Relaxed point defects in NiPt2Hf3SbInSn (Imm2)

Each is one defect in a periodic cell, named by the atoms that it adds and removes. Nearby atoms may have rearranged, and its site needn't be the most stable one. Unless it was free, the lattice is the bulk crystal's, which may come from another functional.

One Ni vacancy (Hf27In9Ni8Pt18Sb9Sn9), relaxed in PBEsol:
80
Lattice="13.1933 0 0 -6.5966 -6.5966 9.3924 -13.1933 -26.3866 18.7847" pbc="T T T"
Sb 0 -6.597 4.704
Sb 4.4 -6.597 4.71
Sb 8.793 -6.597 4.71
Hf -2.2 -4.397 4.696
Hf 2.2 -4.397 4.696
Hf 6.597 -4.398 4.695
Pt -4.396 -8.79 6.28
Pt 0 -8.796 6.282
Pt 4.396 -8.79 6.28
Hf -4.399 -10.993 7.93
Hf 0 -10.99 7.932
Hf 4.399 -10.993 7.93
Sn -2.207 -8.785 7.918
Sn 2.207 -8.785 7.918
Sn 6.597 -8.781 7.928
Hf 0 -6.597 7.931
Hf -4.459 -6.597 7.977
Hf 4.459 -6.597 7.977
Ni -2.203 -10.989 9.357
Ni 2.203 -10.989 9.357
Ni 6.597 -10.996 9.364
Ni -2.208 -6.597 9.35
Ni 2.208 -6.597 9.35
Hf -6.597 -13.193 10.886
Hf -2.2 -13.193 10.886
Hf 2.2 -13.193 10.886
In -4.403 -10.99 10.884
In 0 -10.992 10.883
In 4.403 -10.99 10.884
Hf -6.597 -8.768 10.852
Hf -2.201 -8.792 10.885
Hf 2.201 -8.792 10.885
Pt -8.788 -17.588 12.547
Pt -4.406 -17.588 12.547
Pt 0 -17.592 12.546
Pt -8.797 -13.193 12.546
Pt -4.396 -13.193 12.546
Pt 0 -13.193 12.544
Hf -8.796 -19.79 14.088
Hf -4.397 -19.79 14.088
Sb -6.597 -17.592 14.095
Sb -2.201 -17.589 14.096
Sb 2.201 -17.589 14.096
Hf -8.796 -15.393 14.089
Hf -4.397 -15.393 14.089
Hf 0 -15.391 14.087
Pt -10.994 -19.79 15.67
Pt -6.597 -19.79 15.672
Pt -2.199 -19.79 15.67
Sn -8.804 -24.198 17.311
Sn -4.389 -24.198 17.311
Sn 0 -24.203 17.32
Hf -10.996 -21.99 17.322
Hf -6.597 -21.993 17.324
Hf -2.198 -21.99 17.322
Sn -8.795 -19.79 17.311
Sn -4.398 -19.79 17.311
Sn 0 -19.79 17.312
Ni -8.8 -21.994 18.75
Ni -4.394 -21.994 18.75
Ni 0 -21.988 18.757
Hf -13.193 -24.215 20.244
In -11.024 -26.387 20.266
In -6.597 -26.387 20.271
In -2.169 -26.387 20.266
Hf -8.798 -24.191 20.278
Hf -4.395 -24.191 20.278
In -10.999 -21.993 20.277
In -6.597 -21.991 20.276
In -2.194 -21.993 20.277
Pt -15.384 -28.588 21.939
Pt -11.002 -28.588 21.939
Pt -6.597 -28.584 21.938
Sb -13.193 -28.585 23.487
Sb -8.797 -28.587 23.488
Sb -4.396 -28.587 23.488
Hf -6.597 -26.387 23.479
Pt -17.589 -30.79 25.065
Pt -13.193 -30.784 25.067
Pt -8.797 -30.79 25.065
